Relaxed structures: amorphous Ge5Te57Se38

A learned potential made each cell by melting and quenching, and DFT then relaxed it at 0 K.

A cell of the glass, with its volume free (5 Ge, 38 Se and 57 Te atoms), relaxed in r2SCAN+rVV10:
100
Lattice="15.0775 0 0 0 15.0775 0 0 0 15.0775" pbc="T T T"
Ge 9.462 9.633 0.107
Se 12.439 2.639 0.225
Se 13.412 10.651 0.371
Te 4.611 11.618 0.643
Te 9.994 3.43 0.699
Te 2.964 4.762 0.842
Se 7.718 8.058 0.764
Se 12.048 13.813 0.844
Se 6.512 3.818 0.909
Te 5.305 1.526 1.408
Te 0.278 11.833 1.521
Te 7.77 15.071 1.853
Te 12.919 0.805 1.969
Se 15.05 7.594 2.073
Se 10.793 9.295 2.059
Te 2.552 7.802 2.205
Te 10.03 12.9 2.309
Te 1.949 2.835 2.507
Te 4.609 13.731 2.558
Se 10.193 5.098 2.675
Se 2.063 14.151 2.805
Ge 8.655 8.7 2.909
Te 12.783 4.68 3.2
Se 7.245 10.623 3.309
Te 8.819 2.085 3.432
Te 5.543 6.856 3.518
Te 3.186 10.247 3.577
Se 0.358 3.913 4.193
Te 13.241 10.89 4.34
Ge 5.541 9.319 4.386
Se 5.119 2.678 4.622
Se 10.849 14.216 4.639
Te 13.401 13.593 4.845
Se 9.229 7.515 4.854
Te 1.603 6.057 5.217
Te 1.562 13.362 5.189
Te 6.975 1.019 5.276
Se 12.314 4.732 5.677
Te 7.065 5.87 5.677
Se 12.19 7.064 6.13
Te 2.166 0.954 6.198
Te 9.308 10.592 6.409
Se 5.123 4.111 6.505
Se 3.019 8.307 6.575
Se 6.166 9.713 6.672
Se 13.576 1.384 6.834
Te 12.046 10.219 6.772
Te 9.239 13.352 6.835
Te 4.929 12.759 6.858
Se 9.981 1.64 7.287
Te 1.403 10.28 7.397
Se 14.13 7.508 7.505
Se 9.367 5.201 7.618
Te 0.777 5.211 7.704
Te 4.567 0.278 7.832
Ge 0.393 0.857 8.166
Te 13.852 12.423 8.158
Te 2.938 3.348 8.26
Se 3.669 7.003 8.428
Te 6.263 7.505 8.547
Se 3.205 11.683 8.494
Ge 11.967 1.75 8.554
Te 8.281 3.079 8.631
Te 7.372 12.852 9.182
Se 12.285 3.962 9.367
Te 9.521 7.014 9.494
Se 0.361 14.027 9.511
Se 6.757 0.2 9.57
Se 1.019 2.383 9.838
Se 6.2 5.03 9.959
Te 13.321 7.271 10.059
Se 12.342 0.189 10.359
Se 13.165 11.267 10.4
Te 6.433 9.308 10.818
Se 0.439 7.984 10.963
Te 3.797 9.93 11.151
Te 9.949 0.378 11.296
Te 9.228 12.802 11.32
Te 8.239 5.554 11.577
Te 0.112 10.556 11.662
Te 3.949 13.318 11.732
Te 3.985 1.012 11.865
Te 12.316 3.244 11.853
Te 2.633 5.138 11.93
Te 12.674 5.689 13.05
Se 10.345 8.852 13.129
Se 6.936 1.074 13.201
Se 14.758 13.997 13.222
Te 4.558 6.527 13.317
Te 6.445 3.64 13.418
Te 0.261 1.489 13.53
Te 5.981 12.669 13.529
Te 3.366 8.98 13.793
Se 2.72 1.326 14.081
Te 0.862 5.007 14.068
Te 10.169 6.408 14.073
Te 1.623 12.778 14.332
Te 9.124 0.416 14.405
Te 14.448 8.395 14.816
Se 9.021 11.93 14.95

A cell of the glass, with its volume free (5 Ge, 38 Se and 57 Te atoms), relaxed in r2SCAN+rVV10:
100
Lattice="15.0385 0 0 0 15.0385 0 0 0 15.0385" pbc="T T T"
Se 0.055 9.961 0.061
Te 4.427 8.554 0.264
Te 11.092 8.305 0.673
Te 2.078 0.969 0.935
Te 5.034 4.019 1.139
Te 12.307 4.558 1.177
Te 13.249 11.393 1.296
Te 9.523 4.881 1.389
Te 15.021 7.815 1.444
Se 2.872 5.344 1.52
Te 6.882 8.648 1.547
Se 1.391 13.68 1.748
Se 7.703 1.561 1.832
Te 11.637 0.553 2.348
Se 0.491 2.275 2.539
Te 3.419 12.286 2.536
Te 6.369 14.514 2.534
Te 6.53 5.48 2.922
Te 10.793 13.024 2.946
Se 10.095 8.792 2.957
Se 1.398 9.082 3.19
Ge 1.884 4.043 3.264
Te 9.536 1.948 3.571
Te 5.504 9.844 3.734
Se 0.127 5.493 4.02
Te 11.349 6.666 4.193
Se 3.652 3.51 4.767
Te 7.498 11.373 4.782
Se 12.413 2.757 4.926
Ge 1.15 7.468 4.913
Te 12.786 8.97 4.873
Se 14.554 14.579 4.882
Te 5.422 0.35 5
Te 7.028 3.72 5.084
Se 11.035 13.023 5.486
Te 8.433 6.005 5.773
Se 3.35 7.246 5.797
Te 13.534 12.525 5.962
Se 3.45 12.782 6.212
Ge 13.722 1.265 6.322
Te 12.684 4.904 6.387
Se 14.565 8.197 6.532
Se 1.732 11.113 6.508
Se 0.512 2.75 6.705
Te 3.041 4.952 6.835
Te 7.424 14.569 6.76
Se 8.042 9.989 6.869
Se 8.7 1.737 7.283
Te 6.52 7.258 7.526
Se 3.996 1.156 8.058
Te 10.461 4.736 8.059
Se 12.246 10.305 8.188
Ge 3.239 13.947 8.311
Ge 1.65 1.561 8.402
Se 12.842 0.952 8.478
Te 6.292 11.14 8.526
Se 0.932 14.364 8.733
Te 10.772 14.187 8.802
Se 5.732 5.366 9.032
Te 4.36 9.166 9.01
Te 1.573 10.506 8.987
Se 7.767 2.756 9.17
Se 1.957 6.633 9.373
Te 13.91 11.699 9.517
Te 14.666 5.559 9.653
Te 10.266 9.742 10.072
Se 4.347 12.841 10.141
Te 8.886 12.204 10.195
Se 1.474 2.871 10.35
Te 11.888 3.76 10.32
Te 13.033 7.752 10.32
Se 7.442 6.113 10.608
Te 6.377 14.56 10.666
Te 8.873 1.284 11.146
Se 3.096 6.079 11.423
Te 11.432 13.325 11.375
Se 13.059 0.397 11.933
Te 2.41 1.024 11.944
Te 14.541 10.254 11.894
Te 4.648 8.898 11.984
Se 10.88 5.299 12.135
Se 6.348 10.747 12.381
Te 8.602 9.455 12.554
Se 4.361 2.485 12.653
Se 12.588 6.872 12.684
Te 14.165 3.12 12.809
Te 6.706 5.1 12.814
Te 0.76 12.599 12.762
Te 1.415 6.558 13.269
Te 5.929 0.362 13.43
Te 8.551 3.022 13.365
Te 9.929 14.58 13.823
Te 13.737 13.974 13.929
Se 3.835 14.136 13.962
Se 1.01 4.2 14.164
Te 8.836 6.921 14.437
Te 7.74 13.125 14.481
Te 11.038 10.885 14.633
Se 12.533 2.519 14.71
Te 4.246 11.383 15.035

A cell of the glass, with its volume free (5 Ge, 38 Se and 57 Te atoms), relaxed in r2SCAN+rVV10:
100
Lattice="15.0329 0 0 0 15.0329 0 0 0 15.0329" pbc="T T T"
Te 2.043 8.075 0.11
Te 0.524 3.933 0.315
Se 12.434 1.096 0.432
Te 11.7 7.006 0.396
Se 1.973 11.996 0.531
Te 9.052 5.825 0.743
Ge 1.43 14.29 0.818
Te 6.76 2.253 0.965
Te 4.238 4.326 1.247
Te 8.842 0.343 1.448
Ge 12.86 14.002 1.364
Se 3.438 0.257 1.63
Se 10.447 3.623 1.826
Se 7.411 13.081 1.932
Te 14.352 10.04 2.238
Te 6.281 10.403 2.207
Te 12.64 5.289 2.408
Se 11.145 12.982 2.583
Se 14.874 14.465 2.598
Te 2.727 2.465 2.711
Te 8.984 9.916 2.657
Te 14.66 7.412 3.204
Te 9.036 7.284 3.603
Te 7.267 2.084 3.796
Te 12.64 11.318 4.107
Te 9.492 3.862 4.228
Se 2.865 7.449 4.262
Ge 7.331 13.405 4.321
Te 5.972 5.354 4.512
Se 5.627 14.907 4.868
Se 11.627 1.496 5.121
Se 13.066 3.4 5.252
Te 1.715 5.354 5.291
Se 6.638 11.333 5.338
Se 9.493 13.892 5.282
Te 4.247 12.354 5.588
Te 2.401 0.671 5.678
Te 4.972 7.721 5.665
Se 13.158 14.857 5.718
Te 1.074 13.246 5.797
Te 13.357 7.477 5.902
Se 14.35 9.923 5.876
Te 4.108 4.015 6.016
Te 9.189 8.62 6.236
Se 3.165 10.124 6.466
Se 8.318 2.376 6.683
Se 12.141 4.792 6.924
Te 0.64 2.404 7.116
Te 7.795 6.442 7.461
Te 8.55 14.431 7.599
Te 12.697 10.894 7.67
Te 11.484 8.419 8.204
Se 8.957 11.812 8.245
Se 0.834 12.851 8.254
Te 12.853 14.459 8.305
Te 6.711 3.354 8.387
Se 5.177 12.728 8.668
Te 4.203 0.208 8.795
Te 11.037 1.428 8.831
Te 13.974 4.51 8.94
Te 2.265 6.783 8.871
Te 2.661 2.957 9.013
Te 2.771 10.987 8.953
Te 0.697 8.938 9.303
Se 10.127 5.754 9.942
Te 8.163 7.432 10.005
Se 4.963 9.504 10.146
Se 12.345 3.086 10.344
Te 8.396 2.889 10.696
Te 9.31 11.626 10.716
Se 8.229 0.328 10.796
Se 5.086 5.551 10.846
Se 11.901 11.402 10.832
Se 12.444 9.104 11.01
Te 5.797 11.732 11.076
Te 0.839 3.22 11.156
Te 2.205 13.104 11.404
Te 4.244 0.743 11.531
Te 2.656 6.079 11.673
Se 0.02 11.823 11.768
Se 12.441 14.695 11.844
Te 10.869 5.838 12.45
Se 14.62 6.636 12.4
Te 10.229 8.536 12.664
Te 3.043 8.835 12.69
Te 6.609 14.753 12.668
Se 10.159 2.739 13.144
Te 6.247 5.024 13.069
Ge 14.107 13.563 13.119
Se 14.072 4.471 13.375
Ge 11.063 0.637 13.568
Te 3.737 12.097 13.649
Se 0.679 0.184 13.783
Te 2.959 3.582 13.895
Te 5.875 7.814 13.924
Se 9.416 14.053 14.244
Te 14.405 8.339 14.331
Se 8.343 8.176 14.674
Se 6.148 10.641 14.7
Se 13.148 12.263 14.82

A cell of the glass, with its volume free (5 Ge, 38 Se and 57 Te atoms), relaxed in r2SCAN+rVV10:
100
Lattice="15.0176 0 0 0 15.0176 0 0 0 15.0176" pbc="T T T"
Se 12.545 2.251 0.272
Te 4.729 10.183 0.418
Te 4.37 13.373 0.604
Se 2.216 9.664 0.668
Se 0.014 13.178 0.827
Se 11.372 11.199 1.017
Se 3.883 0.96 1.141
Te 8.03 1.764 1.142
Se 7.857 9.879 1.144
Se 8.893 6.073 1.332
Se 11.114 3.705 1.361
Se 5.317 6.979 1.398
Te 1.794 6.386 1.646
Ge 10.953 7.261 1.604
Se 12.554 5.534 1.985
Te 1.759 3.658 2.13
Ge 7.42 7.759 2.143
Te 1.39 11.66 2.215
Te 11.226 14.439 2.162
Te 0.123 0.703 2.371
Te 5.424 4.581 2.462
Ge 9.761 10.348 2.533
Te 14.107 9.936 2.688
Te 8.611 13.71 2.859
Te 5.365 1.367 3.132
Se 10.765 8.487 3.646
Te 14.414 3.004 3.897
Te 0.044 7.791 3.998
Se 5.091 11.404 4.002
Se 9.242 11.758 4.333
Te 1.765 14.455 4.339
Se 7.392 8.159 4.521
Te 4.969 8.927 4.557
Te 12.417 14.086 4.659
Te 9.595 1.982 4.925
Te 3.188 1.676 5.045
Te 9.139 4.656 5.248
Te 5.058 4.949 5.209
Se 1.97 10.846 5.567
Te 12.321 1.635 5.725
Te 2.343 5.261 5.874
Te 4.266 12.547 6.184
Te 11.79 6.699 6.385
Se 6.527 14.011 6.37
Se 13.222 10.689 6.496
Te 13.998 8.254 6.71
Se 2.5 7.556 6.967
Te 13.767 4.536 7.195
Ge 0.407 11.438 7.151
Se 9.869 12.838 7.34
Se 0.236 13.82 7.403
Se 7.602 12.16 7.53
Te 6.441 1.595 7.561
Se 0.314 2.216 7.583
Te 8.639 9.185 7.927
Te 8.769 4.985 8
Se 6.383 7.987 8.06
Se 6.365 4.272 8.262
Te 3.84 1.516 8.39
Te 4.937 10.074 8.66
Te 10.196 1.424 9.037
Te 3.309 6.388 9.152
Se 0.84 10.306 9.249
Te 10.586 13.741 9.645
Te 11.934 4.569 9.729
Se 3.686 12.778 9.761
Te 14.401 13.72 9.833
Te 0.319 1.654 10.082
Te 12.842 9.601 10.199
Te 14.076 6.197 10.378
Te 8.937 10.2 10.405
Ge 1.528 12.266 10.508
Se 4.945 1.49 10.84
Te 3.802 8.613 10.891
Te 8.421 2.042 11.026
Te 1.323 4.316 11.056
Se 10.73 8.547 11.211
Te 5.164 4.621 11.53
Se 10.328 5.396 11.737
Se 6.856 13.572 11.685
Se 13.495 11.073 12.223
Te 5.816 7.332 12.298
Se 3.481 0.658 12.376
Te 12.626 2.176 12.594
Se 11.21 11.89 12.57
Te 4.275 13.043 12.63
Se 11.842 14.261 12.573
Se 9.984 3.264 12.717
Se 1.564 11.911 12.792
Se 13.437 6.586 12.85
Se 5.373 10.342 12.974
Te 0.221 8.329 13.227
Te 0.107 0.99 13.392
Te 8.304 12.834 13.581
Te 0.895 3.612 13.754
Te 2.379 6.659 13.95
Te 4.256 3.697 14.035
Te 7.069 3.383 14.117
Te 9.772 0.09 14.27
Te 11.347 8.985 14.686

A cell of the glass, with its volume free (5 Ge, 38 Se and 57 Te atoms), relaxed in r2SCAN+rVV10:
100
Lattice="15.0526 0 0 0 15.0526 0 0 0 15.0526" pbc="T T T"
Te 2.69 7.396 0.004
Te 11.605 11.489 0.247
Te 12.087 4.947 0.297
Te 13.803 8.647 0.286
Te 9.111 10.156 0.444
Te 2.438 14.348 0.471
Se 1.138 1.639 0.586
Se 8.744 2.872 0.627
Se 5.975 8.898 0.571
Se 0.951 10.227 0.79
Se 5.836 4.917 1.039
Se 13.916 13.517 0.96
Te 3.079 3.241 1.256
Se 3.352 11.604 1.305
Se 5.518 1.142 1.724
Ge 6.912 3.086 2.137
Te 10.949 7.369 2.325
Se 13.165 1.94 2.52
Se 0.132 11.563 2.509
Te 7.582 14.873 2.718
Ge 13.294 14.649 2.919
Te 5.483 9.142 3.119
Te 6.336 12.283 3.053
Se 2.104 8.027 3.292
Te 10.998 11.486 3.392
Te 14.032 5.911 3.472
Te 10.922 2.635 3.588
Te 2.241 14.383 3.59
Te 8.81 6.322 3.764
Se 11.253 13.927 4.038
Se 7.681 3.34 4.331
Te 7.937 8.912 4.383
Te 3.056 1.85 4.606
Te 1.532 5.826 4.6
Se 14.99 14.098 4.631
Te 1.193 9.923 4.721
Se 12.671 10.151 4.819
Se 7.78 12.016 5.13
Se 6.983 0.922 5.188
Se 3.283 11.294 5.345
Se 12.489 5.955 5.468
Te 0.757 2.794 5.708
Se 11.599 3.513 5.872
Te 5.213 6.221 6.227
Te 11.124 8.832 6.404
Te 5.951 13.54 6.401
Se 12.855 0.524 6.69
Te 4.206 3.914 7.179
Se 8.366 4.086 7.322
Te 1.849 12.312 7.277
Te 12.787 13.052 7.257
Se 4.162 0.439 7.614
Te 10.628 1.448 7.646
Te 6.445 2.236 7.714
Te 14.121 7.497 7.807
Te 9.781 13.439 7.935
Te 0.348 1.49 8.351
Te 7.346 9.206 8.4
Te 3.059 10.081 8.513
Te 10.594 10.647 8.51
Se 7.227 13.57 8.632
Te 1.18 6.047 8.688
Te 5.317 7.424 8.767
Te 9.518 7.539 9.152
Te 13.051 3.374 9.45
Se 14.209 9.601 9.468
Te 8.229 5.128 9.653
Te 14.305 12.735 9.698
Te 3.592 14.702 10.048
Se 13.43 0.071 10.303
Te 2.192 2.007 10.387
Se 8.195 1.081 10.652
Te 1.419 9.614 10.657
Te 14.997 4.843 10.878
Se 6.226 2.42 10.968
Te 10.968 4.341 11.212
Se 7.679 10.441 11.464
Te 12.308 6.989 11.917
Te 6.069 8.634 12.292
Se 9.69 1.597 12.36
Te 11.92 11.266 12.539
Se 9.623 13.122 12.467
Se 4.103 10.225 12.617
Te 3.518 6.098 12.746
Te 0.317 12.737 12.725
Se 7.891 5.379 12.826
Se 13.784 9.205 12.773
Se 2.649 13.771 12.903
Te 13.801 15.014 12.893
Se 10.294 8.043 13.082
Te 12.765 3.234 13.254
Te 5.598 1.788 13.352
Ge 8.108 11.558 13.53
Te 2.222 3.768 13.701
Se 9.364 14.922 14.007
Ge 6.998 3.775 14.251
Se 6.277 12.844 14.361
Te 0.181 6.2 14.816
Ge 4.901 10.927 14.771
Te 9.636 6.371 14.965

A cell of the glass, with its volume free (5 Ge, 38 Se and 57 Te atoms), relaxed in r2SCAN+rVV10:
100
Lattice="14.9518 0 0 0 14.9518 0 0 0 14.9518" pbc="T T T"
Se 14.946 8.923 0.008
Te 5.367 9.786 0.39
Te 10.091 12.112 0.53
Se 12.364 11.087 0.669
Te 14.312 5.375 0.778
Te 5.431 14.145 0.898
Te 3.897 2.932 1.085
Te 12.286 3.556 1.566
Te 1.875 11.317 1.713
Te 13.957 13.951 1.76
Te 2.738 6.89 1.948
Se 6.693 7.367 2.033
Se 2.129 4.232 2.326
Se 9.757 8.689 2.439
Se 10.319 13.884 2.351
Se 3.549 9.573 2.581
Te 12.3 9.314 2.67
Te 9.56 2.191 2.811
Se 7.351 11.47 2.762
Te 0.249 1.211 2.865
Te 5.986 2.586 3.005
Se 5.478 12.865 3.106
Se 2.526 0.17 3.303
Te 11.756 5.45 3.578
Te 9.04 4.767 3.678
Se 0.036 10.51 3.671
Te 4.502 6.59 4.011
Ge 8.986 12.729 3.984
Se 0.519 7.169 4.127
Te 14.008 12.778 4.286
Se 11.154 1.414 4.677
Ge 9.249 9.301 4.689
Se 6.929 9.33 5.229
Te 4.533 2.808 5.306
Se 10.347 11.303 5.331
Se 7.773 14.281 5.314
Se 3.068 11.903 5.493
Te 13.496 7.703 5.74
Te 2.054 14.337 5.739
Te 2.348 6.761 5.941
Te 1.16 2.528 6.045
Se 9.917 7.579 6.212
Ge 9.594 0.517 6.264
Se 6.74 5.493 6.449
Te 12.797 5.114 6.454
Te 4.72 0.333 6.554
Se 13.889 1.099 6.829
Ge 7.613 7.695 6.828
Se 8.609 2.573 6.966
Te 1.447 9.961 7.421
Te 4.938 12.078 7.438
Se 14.71 11.966 7.58
Se 11.112 14.203 7.591
Se 4.809 5.559 7.841
Te 1.622 3.635 8.499
Te 6.692 2.217 8.631
Te 11.705 9.807 8.844
Se 13.811 1.563 9.072
Se 9.771 5.371 9.103
Se 13.296 5.404 9.113
Se 7.255 8.293 9.095
Te 0.047 8.345 9.313
Se 2.092 14.488 9.293
Te 11.788 3.318 9.362
Te 3.421 10.77 9.45
Te 9.102 11.196 9.387
Se 6.853 12.831 9.547
Ge 6.148 6.292 9.698
Te 10.132 0.168 9.775
Te 13.334 12.071 9.762
Te 3.167 1.773 9.972
Te 2.41 7.209 10.316
Te 7.928 4.337 10.364
Te 0.068 14.502 10.933
Te 10.682 8.919 11.274
Te 10.635 12.91 11.404
Te 0.673 4.885 11.585
Te 5.506 12.03 11.58
Se 4.944 6.639 11.661
Se 7.497 0.924 11.961
Te 12.34 6.622 12.025
Te 4.908 3.689 12.222
Se 14.005 2.811 12.307
Se 2.626 8.906 12.367
Te 5.009 0.785 12.67
Se 0.491 9.702 12.803
Te 8.349 7.286 12.938
Te 7.252 10.202 12.941
Se 0.978 13.175 12.991
Se 12.396 14.366 12.974
Te 11.127 1.623 13.295
Te 2.608 4.535 13.527
Te 10.147 5.146 13.815
Te 2.067 0.242 14.165
Te 8.69 0.748 14.265
Te 14.886 1.996 14.548
Te 3.934 12.063 14.553
Te 12.653 7.445 14.725
Se 7.974 3.883 14.885
Te 6.47 6.038 14.892
